Relaxed structures: amorphous Zn64Sn20Si16 oxide

A learned potential made each cell by melting and quenching, and DFT then relaxed it at 0 K.

A cell of the glass, with its volume free (O57Si7Sn8Zn27), relaxed in r2SCAN+rVV10:
99
Lattice="10.5259 0 0 0 10.5259 0 0 0 10.5259" pbc="T T T"
Sn 6.709 5.018 0.022
Zn 3.706 6.355 0.01
O 7.344 8.474 0.011
O 0.266 0.682 0.061
Zn 9.138 7.627 0.054
O 8.692 5.743 0.322
Zn 4.014 10.03 0.297
Si 4.364 2.384 0.379
Sn 1.004 2.648 0.716
O 5.549 6.455 0.655
Zn 7.427 2.038 1.213
O 2.963 2.227 1.242
O 10.122 8.826 1.346
O 2.362 9.776 1.275
O 1.03 4.496 1.512
O 5.378 1.829 1.554
O 6.972 3.872 1.598
Zn 6.987 9.399 1.633
O 2.959 6.997 1.671
Zn 9.671 5.157 1.881
O 5.061 9.521 1.877
Zn 10.009 0.189 2.068
O 8.026 0.485 2.297
O 3.971 4.623 2.348
Zn 4.969 6.261 2.432
O 0.614 1.79 2.518
Zn 3.327 8.702 2.694
Sn 2.169 5.567 2.837
Zn 5.151 0.459 3.119
Zn 2.539 1.519 3.097
Zn 5.315 3.418 3.071
O 0.165 6.247 3.24
Zn 0.131 8.19 3.175
O 9.048 4.099 3.391
O 7.41 8.604 3.484
O 7.205 6 3.636
O 10.041 9.862 3.923
Zn 10.228 2.637 4.011
O 5.035 7.308 4.024
O 2.012 7.873 3.984
O 3.368 10.302 4.009
O 4.001 2.41 4.23
Si 7.808 4.616 4.288
Si 6.648 7.42 4.297
Sn 8.112 10.388 4.333
O 6.706 3.468 4.545
O 6.251 0.459 4.676
O 2.727 5.286 4.751
O 1.608 1.373 5.078
O 8.99 1.57 5.087
Zn 10.459 5.554 5.119
O 0.596 3.771 5.329
Si 2.6 0.137 5.397
Zn 2.592 3.409 5.366
Zn 4.256 6.167 5.607
Si 1.88 7.929 5.593
Zn 5.031 1.607 5.692
O 8.45 5.061 5.781
O 6.896 7.52 5.867
Zn 10.439 0.346 5.964
O 1.55 9.516 5.95
O 0.607 7.083 6.131
Zn 7.635 2.487 6.218
O 8.724 9.735 6.236
O 3.268 7.684 6.395
O 5.47 5.123 6.65
O 3.591 0.476 6.659
Zn 0.005 3.187 7.026
Sn 7.192 6.032 7.194
O 6.003 2.11 7.264
O 3.143 3.155 7.297
O 0.591 1.324 7.669
Si 8.452 9.05 7.664
O 8.846 2.566 7.753
O 8.715 7.425 7.827
Zn 5.005 3.722 7.899
Zn 0.188 6.822 7.994
O 0.256 4.866 8.121
O 6.882 9.39 8.153
Sn 2.55 1.323 8.27
Zn 3.309 8.146 8.276
Zn 2.187 4.568 8.508
Zn 6.204 0.887 8.714
O 7.434 4.612 8.706
O 6.174 6.862 8.706
O 9.452 9.795 8.718
O 2.993 6.255 8.848
O 2.3 9.849 8.915
Sn 9.402 1.27 9.171
Zn 9.332 4.45 9.307
Si 6.268 8.332 9.322
O 1.947 2.859 9.499
O 4.74 8.819 9.511
O 4.301 1.204 9.675
O 0.42 7.564 9.703
O 7.563 1.113 10.012
O 4.92 3.691 10.037
Sn 1.013 9.308 10.418
O 9.657 2.935 10.48

A cell of the glass, with its volume free (O57Si6Sn9Zn27), relaxed in r2SCAN+rVV10:
99
Lattice="10.8301 0 0 0 10.8301 0 0 0 10.8301" pbc="T T T"
O 7.341 7.614 0.038
O 1.37 5.464 0.189
Sn 3.442 5.463 0.176
Sn 0.295 7.251 0.507
Zn 4.822 10.7 0.589
Si 7.666 9.108 0.665
O 4.107 7.08 1.082
O 5.499 1.555 1.331
Zn 8.23 5.011 1.391
Zn 2.86 8.57 1.4
O 6.25 9.424 1.412
O 0.554 3.012 1.525
O 9.328 1.277 1.653
O 3.393 4.096 1.663
O 9.95 6.045 1.694
O 8.915 8.882 1.718
Zn 7.403 1.778 1.842
Zn 5.833 7.45 1.834
O 3.638 10.127 2.092
O 1.064 8.149 2.204
Zn 0.495 4.791 2.279
Si 10.653 1.852 2.416
O 7.173 6.216 2.521
O 7.749 3.549 2.589
O 0.676 0.49 2.668
Zn 10.093 9.868 2.904
Zn 8.668 7.284 2.979
Zn 4.941 1.772 3.1
O 6.787 0.64 3.405
Zn 5.247 10.071 3.403
O 1.643 5.614 3.524
Zn 2.378 10.768 3.471
Sn 3.295 4.4 3.607
Zn 6.456 4.697 3.642
O 10.315 2.646 3.814
O 4.677 5.83 3.761
O 5.596 8.241 3.751
O 5.031 3.359 4.121
O 9.975 8.051 4.135
Sn 1.206 7.578 4.225
O 3.971 0.644 4.394
Zn 8.487 3.031 4.376
O 9.128 10.759 4.421
Si 4.581 7.258 4.51
O 3.13 7.878 4.501
Si 7.601 0.353 4.791
O 1.349 9.666 4.819
O 2.508 3.172 4.942
Zn 0.746 2.71 5.303
O 7.85 4.633 5.258
O 6.673 10.104 5.526
O 7.706 7.442 5.627
O 7.688 1.742 5.656
Zn 4.055 2.174 5.717
Zn 10.578 10.48 5.662
O 0.603 6.804 5.957
O 5.122 6.975 6.04
Sn 9.621 7.538 6.174
Zn 6.763 5.766 6.273
Zn 2.446 10.346 6.415
O 0.914 0.992 6.482
Sn 6.318 8.55 6.647
O 10.486 3.308 6.769
Zn 9.01 4.45 6.872
O 9.775 9.336 7.028
Zn 6.548 2.204 7.231
O 4.854 3.294 7.225
O 3.718 0.725 7.329
O 4.629 9.246 7.486
O 9.28 6.192 7.675
O 1.814 9.187 7.884
O 6.406 0.357 8.007
Sn 0.147 1.935 8.097
O 7.853 3.4 8.113
O 6.517 6.05 8.165
O 7.494 8.55 8.232
Zn 4.928 5.03 8.279
Si 4.815 0.013 8.432
Zn 3.527 2.501 8.532
Zn 8.146 10.343 8.469
Zn 0.06 9.184 8.668
O 10.045 0.353 8.944
Sn 3.225 8.318 8.936
O 1.713 2.641 9.095
O 3.593 6.382 9.083
Sn 8.092 6.85 9.185
O 4.654 1.287 9.565
Si 8.374 3.51 9.629
O 9.951 2.992 9.687
O 9.969 7.823 9.817
O 4.344 9.781 9.754
O 4.483 4.105 9.964
O 8.313 5.026 10.255
Zn 0.88 3.594 10.532
O 1.862 8.299 10.508
O 8.007 10.291 10.459
Zn 9.21 0.972 10.616
O 7.553 2.484 10.573
Zn 5.534 2.653 10.617

A cell of the glass, with its volume free (O57Si7Sn8Zn27), relaxed in r2SCAN+rVV10:
99
Lattice="10.5619 0 0 0 10.5619 0 0 0 10.5619" pbc="T T T"
O 4.895 2.389 0.091
Sn 2.308 8.434 0.104
Zn 4.3 4.29 0.322
O 6.193 5.136 0.333
Zn 10.1 6.284 0.343
O 7.102 8.619 0.344
Sn 0.081 3.282 0.41
Sn 9.089 0.577 0.468
O 8.854 4.445 0.493
Zn 2.966 1.283 0.741
O 7.19 0.736 1.008
O 0.74 9.493 0.975
Zn 5.424 6.791 1.278
O 10.096 1.858 1.718
Zn 5.726 1.817 1.792
Zn 7.404 4.494 1.884
O 9.745 7.349 1.887
O 4.114 5.278 1.961
Zn 2.271 5.927 1.978
O 5.274 8.657 1.951
O 9.051 9.824 1.959
O 0.656 4.596 2.083
O 2.462 7.858 2.06
Si 10.37 8.822 2.153
Sn 7.015 9.615 2.28
O 3.743 1.697 2.404
O 6.795 6.131 2.789
O 6.462 3.184 3.055
O 5.854 0.385 3.248
Zn 3.784 8.58 3.152
Zn 5.077 4.591 3.474
Zn 8.596 6.758 3.504
Zn 10.096 1.781 3.611
O 0.081 8.996 3.737
Si 0.617 4.789 3.773
Si 3.502 1.263 3.931
O 7.71 8.63 3.935
O 8.393 0.957 4.089
O 2.11 5.368 4.103
O 3.341 10.201 4.236
O 10.158 5.961 4.262
O 2.109 1.883 4.39
Zn 6.228 7.18 4.418
O 0.114 3.411 4.492
Sn 6.6 1.654 4.639
O 4.477 7.732 4.795
Zn 1.481 9.819 4.755
O 4.593 1.88 4.991
O 0.095 0.571 5.236
Sn 8.872 9.951 5.282
O 4.788 4.788 5.366
Zn 3.322 6.137 5.434
O 7.539 6.253 5.447
Zn 4.83 9.525 5.594
Zn 0.13 7.111 5.752
O 6.527 10.407 5.823
O 1.69 8.327 5.972
Sn 1.076 2.194 6.074
O 6.994 2.899 6.124
Zn 6.613 4.785 6.253
Zn 4.178 3.219 6.374
O 9.342 8.377 6.373
O 2.338 3.508 6.876
Zn 7.836 7.226 7.016
O 10.157 3.057 7.119
O 8.737 0.464 7.165
O 0.516 5.777 7.178
O 3.785 9.463 7.242
O 3.211 6.814 7.348
Si 2.587 8.343 7.324
Zn 8.302 2.373 7.473
O 1.469 0.906 7.667
Zn 6.976 10.322 7.7
Si 10.242 4.546 7.786
O 8.647 4.815 7.836
O 6.279 5.75 8.018
O 4.359 2.126 8.124
Zn 10.342 0.207 8.281
O 7.146 8.479 8.311
Zn 3.188 0.373 8.39
Zn 4.629 6.375 8.707
O 1.724 8.611 8.676
Zn 2.551 3.174 8.771
Zn 1.867 5.909 8.758
O 6.931 2.895 8.97
O 5.922 0.372 9.175
Si 5.591 1.974 9.224
O 0.343 4.441 9.291
O 3.48 4.839 9.259
Sn 7.493 4.96 9.434
O 9.778 1.796 9.649
O 8.663 6.847 9.649
Si 8.089 8.38 9.645
O 9.208 9.599 9.622
O 4.254 7.646 10.163
Zn 5.248 9.36 10.296
O 3.343 10.251 10.312
O 1.943 2.673 10.543
O 1.424 6.582 10.551

A cell of the glass, with its volume free (O59Si7Sn9Zn27), relaxed in r2SCAN+rVV10:
102
Lattice="10.7271 0 0 0 10.7271 0 0 0 10.7271" pbc="T T T"
O 4.398 2.598 0.125
O 6.561 4.928 0.16
Zn 10.267 10.465 0.281
O 4.79 7.056 0.464
O 0.749 1.245 0.879
Sn 10.622 3.113 1.122
Zn 4.6 9.015 1.069
Zn 7.696 1.169 1.217
Si 5.766 5.932 1.156
O 2.596 9.326 1.281
O 8.961 2.491 1.946
O 4.663 4.9 1.869
O 1.316 6.649 1.874
Sn 4.781 2.86 2.045
O 10.396 9.319 2.022
Zn 2.051 0.472 2.121
Zn 3.114 6.006 2.058
O 6.726 6.69 2.182
O 6.3 1.753 2.467
O 2.976 2.13 2.461
O 8.003 10.36 2.494
O 0.722 3.813 2.782
Sn 1.472 8.485 2.77
O 5.151 9.614 2.862
Si 9.175 9.482 3.12
O 3.709 7.48 3.37
O 9.226 5.268 3.472
Zn 6.439 0.174 3.568
Zn 8.495 3.302 3.614
Sn 0.447 5.669 3.564
O 1.897 10.153 3.727
O 2.527 5.167 3.831
O 8.714 8.058 3.77
O 6.834 4.417 3.911
Sn 7.569 6.405 3.961
Si 4.812 8.531 3.994
Sn 2.409 3.168 4.119
O 4.5 3.279 4.093
O 0.604 7.538 4.339
O 9.758 10.161 4.529
O 6.085 7.791 4.714
O 1.086 1.965 4.813
Si 5.675 3.99 4.983
Zn 3.737 6.274 4.969
Zn 0.952 0.059 5.243
O 8.729 2.241 5.275
O 4.018 9.134 5.26
O 6.733 10.722 5.456
O 0.512 4.978 5.575
Zn 9.723 8.192 5.58
O 5.221 5.349 5.729
O 8.056 6.252 5.93
O 3.594 0.986 5.988
Zn 10.527 2.641 5.994
Sn 8.651 0.317 6.1
O 6.199 2.934 6.05
O 2.744 3.818 6.165
Si 3.606 10.148 6.441
O 2.615 6.493 6.493
Zn 5.624 1.184 6.621
Si 1.824 5.093 6.59
Zn 6.438 8.853 6.604
Zn 9.717 5.703 6.723
O 10.526 0.645 6.776
O 8.43 9.187 6.933
Zn 7.851 3.194 7.021
O 2.114 9.704 6.953
Zn 6.512 5.959 7.161
O 10.529 7.417 7.204
Zn 3.193 2.375 7.379
O 9.678 3.834 7.354
O 4.882 10.04 7.468
Zn 1.671 7.85 7.556
O 7.832 1.245 7.819
O 5.941 7.561 8.047
O 1.268 5.02 8.125
Zn 1.029 0.257 8.308
O 4.88 2.037 8.325
O 7.089 4.492 8.344
O 1.542 2.189 8.354
Zn 9.538 8.444 8.584
Sn 0.139 3.524 8.947
O 4.22 4.97 9.12
Zn 4.462 6.973 9.086
Zn 4.696 0.225 9.274
O 2.547 7.369 9.308
Si 8.283 1.341 9.398
O 0.253 9.526 9.437
O 9.802 1.919 9.543
Sn 5.634 3.562 9.491
O 2.78 0.151 9.625
Zn 2.423 5.359 9.745
O 8.358 7.382 9.673
Zn 6.869 8.501 9.727
Zn 8.218 5.48 9.916
O 7.142 2.239 10.146
Zn 2.1 9.085 10.127
Zn 2.484 1.938 10.341
O 8.399 10.722 10.331
O 9.804 4.468 10.428
O 5.634 9.728 10.378
O 1.533 3.72 10.592

A cell of the glass, with its volume free (O57Si7Sn8Zn27), relaxed in r2SCAN+rVV10:
99
Lattice="10.6107 0 0 0 10.6107 0 0 0 10.6107" pbc="T T T"
O 8.585 0.803 0.149
O 2.581 9.848 0.095
Zn 6.854 3.262 0.224
O 5.039 4.148 0.471
Zn 1.676 2.852 0.59
O 0.005 9.2 0.735
O 6.156 1.405 0.774
Sn 4.324 0.621 0.879
O 9.855 5.116 0.976
Zn 2.814 6.376 1.046
O 4.602 7.331 1.003
Zn 8.506 6.484 1.081
Si 1.52 9.413 1.265
O 2.731 4.52 1.645
Si 4.208 3.765 1.822
O 7.366 9.504 1.776
O 7.906 3.102 1.859
O 1.969 7.967 1.943
Sn 7.671 1.134 2.083
O 3.833 2.213 2.112
Sn 5.887 8.113 2.311
Zn 9.289 9.073 2.318
Zn 9.54 3.866 2.419
O 4.526 9.943 2.422
O 1.686 10.541 2.431
O 0.68 2.821 2.469
O 7.141 6.566 2.533
O 9.851 7.146 2.684
O 9.398 0.442 2.775
O 5.031 4.416 3.058
Zn 1.758 4.108 3.479
Sn 0.431 1.116 3.582
Sn 0.985 7.482 3.681
O 6.787 1.141 3.881
Zn 8.453 6.346 3.918
O 2.032 5.883 4.098
O 10.5 9.156 4.124
Zn 2.99 10.056 4.093
O 9.339 4.64 4.248
Zn 5.643 10.307 4.183
O 5.527 8.378 4.251
O 2.819 3.333 4.948
Sn 4.53 4.277 4.929
O 8.242 8.001 4.944
O 2.333 8.432 4.931
O 1.621 0.592 5.044
O 10.191 2.256 5.085
Zn 3.439 6.968 5.344
Si 9.586 8.75 5.434
O 4.297 0.181 5.486
Zn 6.836 2.09 5.496
Si 9.581 3.685 5.576
O 5.047 6.036 5.613
Zn 6.474 7.506 5.784
Zn 2.916 1.724 6.052
O 9.27 10.161 6.131
O 8.175 3.321 6.3
O 5.557 3.362 6.275
O 10.486 7.683 6.31
O 10.548 4.472 6.63
Zn 10.58 0.884 6.707
O 6.659 0.903 7.148
O 7.595 6.28 7.057
Zn 1.71 8.478 7.063
Zn 9.581 6.139 7.214
O 2.69 6.766 7.175
O 6.231 8.804 7.282
Zn 6.289 4.893 7.439
Sn 4.97 10.37 7.385
O 1.413 1.901 7.519
Zn 7.934 10.101 7.49
O 3.906 1.418 7.839
Zn 1.339 3.825 7.862
Zn 7.674 2.433 8.007
O 3.288 9.471 8.089
O 3.193 4.395 8.209
O 0.756 9.852 8.184
O 9.236 1.257 8.278
Si 3.421 6.009 8.412
O 5.059 6.147 8.582
Zn 7.29 7.432 8.602
Sn 2.169 0.575 8.896
Zn 4.456 3.006 8.864
O 6.388 3.475 8.942
O 9.699 5.885 9.102
O 8.326 9.082 9.076
Zn 10.139 9.267 9.502
O 2.821 6.771 9.748
Si 9.613 1.641 9.822
O 1.013 4.132 9.833
Zn 3.909 8.479 9.846
O 9.195 3.256 9.874
Si 10.11 4.667 10.041
O 5.214 9.985 9.963
O 0.557 1.345 10.204
O 3.186 1.818 10.237
O 7.177 6.973 10.444
Zn 7.133 9.929 10.37
Zn 5.59 5.944 10.528

A cell of the glass, with its volume free (O57Si7Sn8Zn27), relaxed in r2SCAN+rVV10:
99
Lattice="10.584 0 0 0 10.584 0 0 0 10.584" pbc="T T T"
Zn 7.034 0.703 0.411
O 2.759 2.212 0.403
O 4.23 4.526 0.377
O 4.275 7.565 0.61
Zn 10.558 5.037 0.713
O 7.216 6.364 0.888
Zn 10.01 1.377 1.001
O 6.497 9.595 1.139
O 0.075 3.214 1.335
O 1.689 7.63 1.478
Sn 7.744 8.183 1.647
O 3.724 10.186 1.666
O 5.922 1.955 1.981
O 7.844 3.685 2.031
O 8.405 1.1 2.241
O 9.86 5.958 2.215
O 0.932 0.54 2.299
Zn 1.608 2.48 2.251
Zn 4.041 4.536 2.253
Zn 3.344 8.235 2.323
O 9.439 8.838 2.527
Si 7.357 2.288 2.746
Zn 7.212 5.478 2.839
Sn 4.265 1.06 2.917
Sn 0.331 7.475 2.876
Zn 9.768 4.087 3.009
O 3.361 2.834 3.075
O 7.126 7.482 3.421
O 5.47 5.031 3.489
O 2.763 5.586 3.497
Zn 9.118 10.472 3.548
Si 1.327 10.444 3.727
O 4.358 8.103 3.948
O 1.424 8.816 3.904
O 0.58 3.28 4.006
O 5.409 0.225 4.239
O 2.771 0.379 4.247
O 7.431 2.306 4.359
O 8.524 4.998 4.362
Zn 2.321 4.011 4.578
Sn 4.354 6.23 4.59
O 0.109 0.299 4.746
O 10.564 6.823 4.868
O 8.119 9.92 5.111
Sn 6.858 8.327 5.189
Zn 4.04 9.65 5.19
Si 9.268 5.984 5.428
Zn 6.684 0.806 5.536
Zn 0.427 2.145 5.538
Zn 8.338 3.325 5.803
O 2.208 2.682 6.024
O 3.523 5.188 6.108
O 5.61 6.893 6.061
O 8.206 7.042 6.083
Zn 1.227 7.815 6.152
O 5.82 9.514 6.42
Zn 9.578 10.198 6.399
O 3.014 8.655 6.545
O 9.48 1.791 6.632
O 9.63 4.844 6.556
O 6.825 4.002 6.867
O 4.57 2.539 7.247
Zn 6.872 5.886 7.187
O 1.404 6.085 7.325
O 0.38 9.161 7.343
O 6.864 1.487 7.385
Si 2.964 2.506 7.423
Si 2.907 5.475 7.575
Zn 4.621 8.029 7.553
Si 6.078 2.861 7.766
Zn 2.178 9.87 7.843
O 2.431 1.199 8.19
Zn 6.611 10.273 8.205
O 8.618 10.273 8.24
O 2.737 3.956 8.265
Sn 10.472 5.159 8.391
O 3.756 6.434 8.566
O 9.349 6.82 8.562
Sn 9.565 1.522 8.653
O 0.056 3.227 8.785
Zn 9.739 8.793 8.892
O 6.797 6.271 9.038
O 5.656 8.801 8.967
O 6.116 3.334 9.327
O 2.735 9.355 9.693
Si 8.189 6.53 9.881
O 0.103 0.445 9.957
O 5.333 0.746 9.979
O 1.263 5.584 9.978
O 8.939 5.025 10.094
Zn 2.027 0.604 10.228
O 8.36 1.863 10.231
Zn 5.217 6.095 10.242
Zn 2.381 3.976 10.28
Zn 2.427 7.329 10.269
Zn 4.696 2.538 10.528
O 8.721 8.031 10.463
Zn 7.661 3.654 10.554
Sn 4.677 9.477 10.555
